Relaxed crystal structures

NiSn2Te3 (P4/mmm), relaxed in r2SCAN+rVV10:
{"group": "P4/mmm", "cell": {"a": 3.814, "c": 11.777}, "sites": [["Ni", "1a", 0, 0, 0], ["Sn", "2g", 0, 0, 0.219], ["Te", "1c", 0.5, 0.5, 0], ["Te", "2h", 0.5, 0.5, 0.3331]]}

NiSn2Te3 (P-3m1), relaxed in r2SCAN+rVV10:
{"group": "P-3m1", "cell": {"a": 4.21, "c": 10.484}, "sites": [["Ni", "1a", 0, 0, 0], ["Te", "2d", "1/3", "2/3", 0.1301], ["Sn", "2d", "2/3", "1/3", 0.316], ["Te", "1b", 0, 0, 0.5]]}

NiSn2Te3 (P3), relaxed in r2SCAN+rVV10:
{"group": "P3", "cell": {"a": 7.822, "c": 34.53}, "sites": [["Ni", "3d", 0.501, 0.003, 0], ["Ni", "1a", 0, 0, 0.0752], ["Ni", "3d", 0.5054, 0.012, 0.0767], ["Ni", "1a", 0, 0, 0.9251], ["Ni", "3d", 0.4962, -0.0089, 0.9222], ["Sn", "1b", "1/3", "2/3", 0.0398], ["Te", "3d", 0.8333, 0.667, 0.0378], ["Te", "1c", "2/3", "1/3", 0.9597], ["Te", "3d", 0.1684, 0.3353, 0.9624], ["Te", "1c", "2/3", "1/3", 0.1151], ["Te", "3d", 0.1744, 0.3448, 0.1141], ["Te", "1b", "1/3", "2/3", 0.8857], ["Te", "3d", 0.8268, 0.66, 0.8826], ["Sn", "1a", 0, 0, 0.1723], ["Sn", "1b", "1/3", "2/3", 0.1803], ["Sn", "1c", "2/3", "1/3", 0.2], ["Te", "3d", 0.3224, -0.0095, 0.237], ["Sn", "3d", 0.6651, 0.0018, 0.2902], ["Te", "1a", 0, 0, 0.3416], ["Te", "1b", "1/3", "2/3", 0.3421], ["Te", "1c", "2/3", "1/3", 0.342], ["Sn", "3d", 0.3313, -0.0014, 0.3945], ["Te", "3d", 0.6663, -0.0003, 0.4465], ["Sn", "1a", 0, 0, 0.4992], ["Sn", "1b", "1/3", "2/3", 0.499], ["Sn", "1c", "2/3", "1/3", 0.4995], ["Te", "3d", 0.3337, 0.0002, 0.5512], ["Sn", "3d", 0.6693, 0.0026, 0.6039], ["Te", "1a", 0, 0, 0.6561], ["Te", "1b", "1/3", "2/3", 0.656], ["Te", "1c", "2/3", "1/3", 0.6555], ["Sn", "3d", 0.3343, -0.0028, 0.7082], ["Te", "3d", 0.6729, 0.0054, 0.7605], ["Sn", "1a", 0, 0, 0.8253], ["Sn", "1b", "1/3", "2/3", 0.7992], ["Sn", "1c", "2/3", "1/3", 0.8193]]}

NiSn2Te3 (Cm), relaxed in r2SCAN+rVV10:
{"group": "Cm", "cell": {"a": 6.493, "b": 19.079, "c": 27.28, "beta": 90.26}, "sites": [["Sn", "2a", 0.3333, 0, 0], ["Sn", "4b", 0.3319, 0.2001, -0.001], ["Te", "4b", 0.3287, 0.4, -0.0006], ["Ni", "2a", -0.0134, 0, 0.0484], ["Ni", "4b", -0.0062, 0.1969, 0.0483], ["Ni", "4b", 0.0043, 0.3994, 0.0495], ["Ni", "2a", -0.0088, 0, 0.9508], ["Ni", "4b", -0.0126, 0.1964, 0.95], ["Ni", "4b", 0.0038, 0.4005, 0.9494], ["Te", "2a", 0.6559, 0, 0.0991], ["Te", "4b", 0.6595, 0.2039, 0.0954], ["Te", "4b", 0.6678, 0.4023, 0.0949], ["Te", "2a", 0.6613, 0, 0.9002], ["Te", "4b", 0.6487, 0.2042, 0.9032], ["Te", "4b", 0.6666, 0.4013, 0.904], ["Sn", "2a", 0.4293, 0, 0.2189], ["Sn", "4b", 0.431, 0.3343, 0.2141], ["Te", "2a", 0.8971, 0, 0.22], ["Te", "4b", 0.8923, 0.3328, 0.217], ["Sn", "2a", 0.9425, 0, 0.3298], ["Sn", "4b", 0.9269, 0.3348, 0.3261], ["Te", "2a", 0.4049, 0, 0.3278], ["Te", "4b", 0.396, 0.3335, 0.3241], ["Sn", "4b", 0.4338, 0.3335, 0.4429], ["Te", "2a", 0.8975, 0, 0.4416], ["Te", "4b", 0.8977, 0.3313, 0.4428], ["Sn", "2a", 0.9498, 0, 0.5477], ["Sn", "4b", 0.9315, 0.3359, 0.5517], ["Te", "2a", 0.4069, 0, 0.5542], ["Te", "4b", 0.3992, 0.3333, 0.5544], ["Sn", "2a", 0.42, 0, 0.6677], ["Sn", "4b", 0.4273, 0.3336, 0.6727], ["Te", "2a", 0.8956, 0, 0.671], ["Te", "4b", 0.8977, 0.3334, 0.6734], ["Sn", "2a", 0.9319, 0, 0.7811], ["Sn", "4b", 0.9353, 0.3346, 0.7841], ["Te", "2a", 0.3909, 0, 0.7808], ["Te", "4b", 0.3983, 0.3335, 0.7813]]}

NiSn2Te3 (Cm), relaxed in r2SCAN+rVV10:
{"group": "Cm", "cell": {"a": 6.462, "b": 19.105, "c": 24.293, "beta": 91.31}, "sites": [["Sn", "2a", 0.3333, 0, 0], ["Sn", "4b", 0.3316, 0.1998, -0.0002], ["Te", "4b", 0.334, 0.4019, -0.0006], ["Ni", "4b", 0.9952, 0.1945, 0.0547], ["Ni", "4b", 0.0126, 0.403, 0.0565], ["Ni", "2a", 0.9941, 0, 0.9469], ["Ni", "4b", 0.9757, 0.1964, 0.9434], ["Ni", "4b", 0.0036, 0.3977, 0.9436], ["Te", "2a", 0.7071, 0, 0.1106], ["Te", "4b", 0.6569, 0.2045, 0.1055], ["Te", "4b", 0.6861, 0.3976, 0.1108], ["Te", "2a", 0.6534, 0, 0.8902], ["Te", "4b", 0.6356, 0.2065, 0.8898], ["Te", "4b", 0.6596, 0.4011, 0.8927], ["Sn", "2a", 0.8116, 0, 0.2369], ["Sn", "4b", 0.8121, 0.3374, 0.2294], ["Te", "2a", 0.352, 0, 0.2453], ["Te", "4b", 0.3605, 0.335, 0.2426], ["Sn", "2a", 0.3853, 0, 0.3684], ["Sn", "4b", 0.3923, 0.3331, 0.3658], ["Te", "2a", 0.8692, 0, 0.3688], ["Te", "4b", 0.8734, 0.3336, 0.3666], ["Sn", "2a", 0.898, 0, 0.4958], ["Sn", "4b", 0.9003, 0.3331, 0.4941], ["Te", "2a", 0.3701, 0, 0.4996], ["Te", "4b", 0.3714, 0.3335, 0.4982], ["Sn", "2a", 0.4001, 0, 0.631], ["Sn", "4b", 0.3994, 0.3329, 0.6304], ["Te", "2a", 0.8755, 0, 0.6319], ["Te", "4b", 0.8769, 0.3333, 0.6312], ["Sn", "2a", 0.9207, 0, 0.7551], ["Sn", "4b", 0.9242, 0.3323, 0.7557], ["Te", "2a", 0.3847, 0, 0.7545], ["Te", "4b", 0.3871, 0.3335, 0.7542]]}

NiSn2Te3 (Pc), relaxed in r2SCAN+rVV10:
{"group": "Pc", "cell": {"a": 48.819, "b": 6.316, "c": 6.332, "beta": 93.79}, "sites": [["Ni", "2a", 0, 0.2548, 0], ["Te", "2a", -0.0208, 0.4109, 0.3258], ["Te", "2a", 0.0112, 0.8877, 0.1369], ["Ni", "2a", 0.0602, 0.7618, 0.0742], ["Sn", "2a", 0.0448, 0.3907, 0.2042], ["Te", "2a", 0.0775, 0.8779, 0.4474], ["Ni", "2a", 0.124, 0.2571, 0.1075], ["Te", "2a", 0.1073, 0.3759, 0.4693], ["Sn", "2a", 0.1413, 0.8897, 0.2529], ["Ni", "2a", 0.1894, 0.7497, 0.1298], ["Te", "2a", 0.1706, 0.3868, 0.2582], ["Te", "2a", 0.2062, 0.8823, 0.507], ["Ni", "2a", 0.2534, 0.2597, 0.1609], ["Te", "2a", 0.2368, 0.3791, 0.5153], ["Sn", "2a", 0.2691, 0.8894, 0.306], ["Ni", "2a", 0.3145, 0.755, 0.1558], ["Te", "2a", 0.3032, 0.3855, 0.2802], ["Te", "2a", 0.3346, 0.9047, 0.5059], ["Sn", "2a", 0.3982, 0.7636, 0.6268], ["Te", "2a", 0.3978, 0.745, 0.1512], ["Sn", "2a", 0.4599, 0.2548, 0.6754], ["Te", "2a", 0.4616, 0.2477, 0.1876], ["Sn", "2a", 0.5274, 0.7513, 0.708], ["Te", "2a", 0.5273, 0.7497, 0.2247], ["Sn", "2a", 0.5915, 0.2503, 0.7472], ["Te", "2a", 0.5919, 0.2501, 0.2592], ["Sn", "2a", 0.657, 0.75, 0.7783], ["Te", "2a", 0.6568, 0.75, 0.2931], ["Sn", "2a", 0.7224, 0.2495, 0.8148], ["Te", "2a", 0.7219, 0.25, 0.3262], ["Sn", "2a", 0.7867, 0.7484, 0.8412], ["Te", "2a", 0.7864, 0.7503, 0.3583], ["Sn", "2a", 0.8539, 0.2441, 0.8789], ["Te", "2a", 0.8523, 0.2525, 0.3889], ["Sn", "2a", 0.916, 0.7326, 0.8917], ["Te", "2a", 0.9157, 0.7558, 0.4175]]}

Ni2SnTe3 (Pc), relaxed in r2SCAN+rVV10:
{"group": "Pc", "cell": {"a": 6.299, "b": 6.341, "c": 6.323, "beta": 91.02}, "sites": [["Ni", "2a", 0, 0.2547, 0.005], ["Te", "2a", 0.875, 0.3786, 0.3708], ["Sn", "2a", 0.1366, 0.8867, 0.1407], ["Ni", "2a", 0.5074, 0.75, 0.0006], ["Te", "2a", 0.3636, 0.3851, 0.1339], ["Te", "2a", 0.6388, 0.8844, 0.3698]]}

NiSn2Te3 (P63/mmc), relaxed in r2SCAN+rVV10:
{"group": "P6_3/mmc", "cell": {"a": 4.314, "c": 22.153}, "sites": [["Ni", "2c", "1/3", "2/3", 0.25], ["Te", "2b", 0, 0, 0.25], ["Sn", "4f", "1/3", "2/3", 0.3607], ["Te", "4f", "1/3", "2/3", 0.5705]]}

NiSn2Te3 (P21/m), relaxed in r2SCAN+rVV10:
{"group": "P2_1/m", "cell": {"a": 6.458, "b": 4.156, "c": 49.583, "beta": 91.88}, "sites": [["Ni", "2e", 0.1902, 0.25, 0.3938], ["Ni", "2e", 0.2057, 0.25, 0.4473], ["Ni", "2e", 0.2826, 0.25, 0.5534], ["Ni", "2e", 0.295, 0.25, 0.6065], ["Sn", "2e", 0.2108, 0.25, 0.7338], ["Sn", "2e", 0.2314, 0.25, 0.8304], ["Sn", "2e", 0.249, 0.25, 0.926], ["Sn", "2e", 0.2532, 0.25, 0.0211], ["Sn", "2e", 0.2558, 0.25, 0.1162], ["Sn", "2e", 0.2679, 0.25, 0.2113], ["Sn", "2e", 0.2773, 0.25, 0.3071], ["Sn", "2e", 0.6436, 0.25, 0.5796], ["Te", "2e", 0.5273, 0.25, 0.3708], ["Te", "2e", 0.5556, 0.25, 0.4705], ["Te", "2e", 0.6935, 0.25, 0.7361], ["Te", "2e", 0.7107, 0.25, 0.833], ["Te", "2e", 0.7308, 0.25, 0.9285], ["Te", "2e", 0.7561, 0.25, 0.0234], ["Te", "2e", 0.7806, 0.25, 0.1182], ["Te", "2e", 0.8004, 0.25, 0.213], ["Te", "2e", 0.8161, 0.25, 0.308], ["Te", "2e", 0.8645, 0.25, 0.4203], ["Te", "2e", 0.934, 0.25, 0.5282], ["Te", "2e", 0.9548, 0.25, 0.6316]]}
